Relaxed point defects in Ni4B3 (Pnma)

Each is one defect in a periodic cell, named by the atoms that it adds and removes. Nearby atoms may have rearranged, and its site needn't be the most stable one. Unless it was free, the lattice is the bulk crystal's, which may come from another functional.

One interstitial Se atom (B48Ni64Se), relaxed in r2SCAN with the lattice free:
113
Lattice="0.0146 -6.0023 -6.5436 -11.9535 5.9926 0.0356 -23.8962 23.9919 0.0692" pbc="T T T"
Ni -13.757 3.78 -6.454
Ni -22.138 14.325 -6.456
B -5.473 -0.712 -6.412
Ni -13.716 6.788 -6.437
Ni -22.106 11.264 -6.43
B -17.435 11.276 -6.353
Ni -25.669 15.77 -6.401
Ni -25.696 18.755 -6.418
B -17.399 8.284 -6.35
B -29.384 20.266 -6.34
B -12.326 2.266 -6.079
B -12.249 5.288 -6.073
B -24.199 14.278 -6.033
B -24.209 17.255 -6.042
Ni -15.513 5.28 -5.725
Ni -15.496 8.289 -5.728
Ni -27.473 17.274 -5.691
Ni -27.471 20.261 -5.692
Ni -7.425 -0.603 -5.561
B -9.015 0.839 -5.394
Ni -7.417 2.279 -5.434
Ni -19.413 11.177 -5.447
Ni -19.383 14.251 -5.418
B -9.028 3.74 -5.278
B -20.965 15.778 -5.325
B -21.001 12.739 -5.234
Ni -5.314 0.806 -4.932
Ni -17.288 9.773 -4.863
Ni -17.316 12.771 -4.885
Ni -29.234 21.77 -4.888
Ni -11.393 3.754 -4.847
Ni -11.338 6.79 -4.829
Ni -23.322 15.767 -4.791
Ni -23.371 18.782 -4.813
B -3.076 -2.229 -4.488
B -15.011 6.788 -4.451
B -15.026 9.783 -4.439
B -26.992 18.77 -4.402
Ni -13.431 5.282 -4.329
Ni -13.421 8.28 -4.321
Ni -25.405 17.266 -4.294
Ni -25.398 20.27 -4.293
Ni -21.52 17.328 -4.149
Ni -9.564 2.26 -4.027
Ni -9.573 5.231 -4.012
Ni -21.454 14.281 -3.92
B -6.212 2.298 -3.691
B -18.158 11.245 -3.652
B -18.197 14.26 -3.661
B -30.037 23.315 -3.667
Ni -19.493 15.864 -3.617
Ni -7.621 0.838 -3.451
B -11.524 5.242 -3.39
Ni -19.625 12.622 -3.443
B -23.5 17.295 -3.36
Ni -4.119 -0.707 -3.256
Ni -7.728 3.77 -3.319
B -11.495 8.256 -3.343
B -23.458 20.287 -3.334
Ni -16.12 8.286 -3.181
Ni -16.114 11.273 -3.192
Ni -28.072 20.265 -3.155
B -12.461 3.764 -3.081
B -12.458 6.76 -3.09
B -24.444 15.773 -3.066
B -24.416 18.787 -3.048
B -5.596 0.79 -2.874
B -17.596 9.774 -2.813
B -17.56 12.752 -2.84
B -29.455 21.8 -2.837
B -20.031 14.313 -2.496
Ni -14.351 6.783 -2.448
Ni -14.355 9.779 -2.436
Ni -26.308 18.778 -2.41
Ni -26.304 21.759 -2.423
Ni -10.504 3.771 -2.124
B -8.854 5.246 -2.065
Ni -10.612 6.607 -2.099
Ni -22.675 15.796 -2.057
Ni -22.528 18.893 -2.078
Se -20.804 17.266 -2.033
B -32.757 26.326 -2.025
B -21.519 14.223 -1.789
Ni -6.535 2.279 -1.645
Ni -12.617 5.236 -1.589
Ni -12.598 8.248 -1.586
Ni -18.52 11.272 -1.589
Ni -18.306 14.3 -1.621
Ni -24.539 17.314 -1.55
Ni -30.382 23.271 -1.582
Ni -24.539 20.291 -1.543
B -14.863 8.272 -1.162
B -14.842 11.285 -1.158
Ni -16.447 9.782 -1.055
Ni -16.416 12.741 -1.055
B -26.796 20.277 -1.128
B -26.785 23.27 -1.133
Ni -28.35 21.812 -1.024
Ni -28.379 24.779 -1.032
Ni -8.376 6.872 -0.901
Ni -8.364 3.758 -0.775
Ni -20.316 15.536 -0.704
Ni -20.315 18.922 -0.651
B -11.736 6.736 -0.346
B -11.747 9.789 -0.33
B -23.622 18.786 -0.3
B -23.615 21.779 -0.319
B -6.439 3.783 -0.154
B -18.357 12.804 -0.132
B -18.341 15.767 -0.097
B -30.323 24.769 -0.072
Ni -10.175 5.271 -0.024
Ni -10.29 8.219 0.02
